Relaxed structures from a DFT study of these cases:
- an O vacancy with added F near the interface of amorphous HfO2 on amorphous In2O3
- an O vacancy near the interface of amorphous HfO2 on amorphous In2O3

They can include metastable forms and reference structures, such as a clean host or a free molecule. Learned potentials proposed many of the starting structures, and made any amorphous part.

A periodic cell (FHf40In52O157, net moment 1 μB), relaxed in HSE06:
250
Lattice="11 0 0 0 11 0 0 0 26.2338" pbc="T T T"
O 10.863 9.469 0.014
O 9.522 7.147 0.298
Hf 7.727 8.089 0.265
O 5.785 9.443 0.275
O 0.016 4.501 0.361
Hf 5.547 5.511 0.354
O 3.848 6.452 0.518
O 1.022 0.825 0.578
In 9.824 0.217 0.662
O 7.732 0.815 0.72
In 1.772 5.666 0.651
O 2.72 3.661 0.982
O 2.746 9.7 1.104
In 5.734 0.337 1.406
In 0.757 2.878 1.417
In 4.234 8.297 1.406
O 3.789 1.279 1.603
O 6.471 7.122 1.602
O 8.638 9.317 1.696
O 9.877 1.962 1.925
In 10.725 8.326 1.934
In 7.939 2.899 2.054
O 5.586 4.609 2.113
O 1.516 7.25 2.074
In 2.107 0.161 2.465
O 6.131 2.021 2.612
In 4.213 3.076 2.703
O 8.312 4.807 2.849
O 0.998 4.755 2.858
O 0.215 10.158 3.05
O 5.635 10.226 3.248
O 1.34 1.962 3.284
In 6.591 5.921 3.435
O 4.204 7.596 3.379
In 7.483 9.266 3.385
In 10.152 5.334 3.607
In 2.359 6.487 3.801
O 10.094 7.441 3.766
In 10.257 1.518 3.97
O 8.234 2.148 4.138
O 3.498 4.534 4.146
O 7.224 7.588 4.44
O 2.654 10.608 4.514
In 6.336 1.018 4.59
In 1.603 3.627 4.63
O 4.37 2.046 4.651
O 10.47 3.476 4.82
In 4.197 9.097 4.86
O 7.903 10.548 4.935
In 0.767 9.619 5.03
O 2.218 8.087 5.286
O 6.418 5.027 5.406
O 1.314 5.61 5.543
O 9.208 5.498 5.633
O 10.689 0.5 5.695
In 8.279 3.605 5.652
In 8.978 7.527 5.65
In 4.785 3.76 5.82
In 3.2 0.908 6.147
O 5.059 10.711 6.171
O 6.671 2.405 6.277
O 1.824 2.568 6.408
O 10.341 8.936 6.462
O 4.604 7.95 6.635
In 8.973 10.574 6.681
In 10.786 4.949 6.926
In 2.622 6.777 6.982
In 6.004 6.378 7.142
O 4.166 5.246 7.218
O 7.571 7.89 7.15
In 0.332 1.621 7.531
O 4.196 2.386 7.475
O 9.647 3.167 7.476
O 1.875 10.951 7.645
In 5.984 1.415 7.942
In 5.68 9.384 7.875
O 1.538 5.045 8.131
O 7.385 10.79 8.095
O 10.014 6.413 8.239
O 10.109 0.155 8.399
In 2.961 3.664 8.548
O 1.639 7.734 8.529
O 7.275 5.165 8.619
In 0.404 9.374 8.567
O 4.693 10.993 9.049
In 8.252 7.214 9.051
O 5.952 7.707 9.097
O 1.498 2.217 9.372
In 8.747 3.596 9.389
In 2.666 0.413 9.636
In 0.614 6.151 9.619
O 6.59 2.389 9.681
O 9.586 8.88 9.659
In 8.616 10.839 9.986
O 10.448 4.472 10.141
O 4.048 4.26 10.161
In 6.042 4.482 10.188
O 1.38 10.009 10.439
O 9.334 1.865 10.637
In 5.57 0.844 10.924
O 6.663 10.034 10.884
In 0.38 2.912 11.107
In 5.672 8.031 11.145
O 7.938 7.34 11.155
O 3.582 7.452 11.26
O 3.597 1.18 11.387
O 7.821 4.28 11.352
O 0.49 7.149 11.417
O 1.722 4.661 11.655
O 5.741 5.933 11.71
In 9.715 8.29 11.756
In 2.007 8.616 11.832
In 3.669 5.437 11.942
O 9.052 10.304 12.03
In 8.287 2.594 12.442
O 6.752 1.185 12.551
O 0.955 1.594 12.746
In 7.657 5.926 12.713
O 10.246 3.687 12.925
In 0.218 5.521 12.893
In 3.031 2.3 13.075
O 4.484 3.723 13.119
O 5.834 8.67 13.189
O 0.186 9.06 13.248
In 7.209 10.241 13.186
In 10.504 0.014 13.295
O 9.509 6.812 13.363
O 3.116 9.111 13.527
O 9.265 1.554 14.021
O 7.21 3.455 14.213
O 3.964 6.102 14.154
O 1.653 3.879 14.275
O 3.652 1.053 14.641
Hf 0.128 2.668 14.596
O 6.717 6.004 14.565
O 8.713 9.287 14.642
O 0.764 6.395 14.735
Hf 4.512 8.106 14.683
Hf 5.427 4.309 14.797
In 2.248 10.474 14.781
O 0.509 0.576 15.135
Hf 10.414 8.011 15.065
O 6.879 0.321 15.201
Hf 2.445 5.498 15.492
Hf 7.941 2.177 15.622
O 1.167 8.862 15.632
O 9.687 3.598 15.686
O 6.15 8.406 15.845
O 3.627 3.866 15.95
O 3.831 9.761 16.062
Hf 4.935 0.602 16.207
O 9.184 6.487 16.239
O 5.91 2.574 16.291
O 3.323 7.198 16.305
Hf 7.12 6.814 16.447
Hf 8.093 10.032 16.459
O 9.15 0.782 16.587
O 0.922 2.485 16.634
O 5.715 5.326 16.705
O 10.01 9.236 16.846
Hf 9.379 4.733 17.284
Hf 2.222 8.549 17.276
Hf 0.085 0.821 17.371
O 1.84 5.094 17.403
O 8.05 3.204 17.486
Hf 2.619 3.143 17.643
O 6.22 10.686 17.573
O 3.692 1.114 17.682
O 7.831 8.347 17.746
O 1.449 10.439 17.842
Hf 6.261 3.963 17.999
O 0.672 7.447 18.092
O 7.647 5.584 18.264
O 4.437 3.412 18.571
O 10.651 4.493 18.763
Hf 9.947 8.581 18.802
O 8.557 10.329 18.789
O 10.104 1.569 19.033
O 1.542 1.687 18.992
O 3.02 9.01 19.118
Hf 6.668 9.553 19.091
Hf 1.196 5.804 19.337
O 5.845 7.731 19.254
Hf 2.866 0.11 19.35
O 2.203 3.945 19.625
F 3.17 6.482 19.662
O 8.995 7.226 19.914
Hf 0.269 2.92 20.136
O 6.134 4.417 20.122
O 10.535 9.869 20.245
O 4.911 10.142 20.235
Hf 7.117 6.36 20.258
Hf 8.997 0.538 20.42
Hf 4.177 3.509 20.549
O 7.217 1.707 20.608
O 0.472 7.386 20.599
Hf 4.177 8.105 20.569
O 3.856 1.52 20.66
O 7.294 10.168 21.023
O 0.308 4.871 21.147
O 8.467 5.067 21.25
O 1.936 10.721 21.228
O 9.633 2.414 21.343
O 5.459 6.824 21.487
Hf 5.706 0.615 21.605
Hf 0.852 9.047 21.731
Hf 7.454 3.433 21.817
Hf 9.903 6.485 21.839
O 1.177 2.432 21.945
O 3.264 4.625 21.93
O 2.795 8.094 22.023
O 7.829 7.493 22.054
O 5.407 2.74 22.18
O 9.362 0.061 22.378
O 10.021 8.467 22.641
O 4.252 10.921 22.791
Hf 2.486 1.022 22.854
Hf 8.084 9.499 22.889
Hf 1.365 4.405 22.973
O 6.428 4.807 23.068
O 0.734 6.435 23.107
Hf 10.235 1.731 23.297
Hf 6.424 6.815 23.401
O 6.796 0.282 23.467
O 8.223 2.747 23.507
Hf 4.441 4.368 23.615
O 6.137 8.846 23.582
O 0.833 0.568 23.84
O 3.026 2.78 23.811
O 1.137 8.997 23.838
O 10.801 3.6 23.947
O 9.333 6.202 23.922
O 4.533 6.419 23.954
Hf 2.59 7.269 24.004
O 2.529 5.179 24.437
Hf 5.007 10.258 24.587
Hf 10.467 7.833 24.715
O 8.552 8.934 24.796
O 3.141 0.428 24.91
O 3.487 8.899 24.915
O 9.372 1.07 25.016
Hf 7.451 1.737 25.118
In 9.45 4.646 25.295
O 6.88 6.531 25.396
O 5.025 3.879 25.499
O 5.506 1.095 25.575
O 1.245 7.249 25.585
Hf 1.754 10.107 25.564
In 3.586 2.244 25.89
O 7.901 3.52 26.162
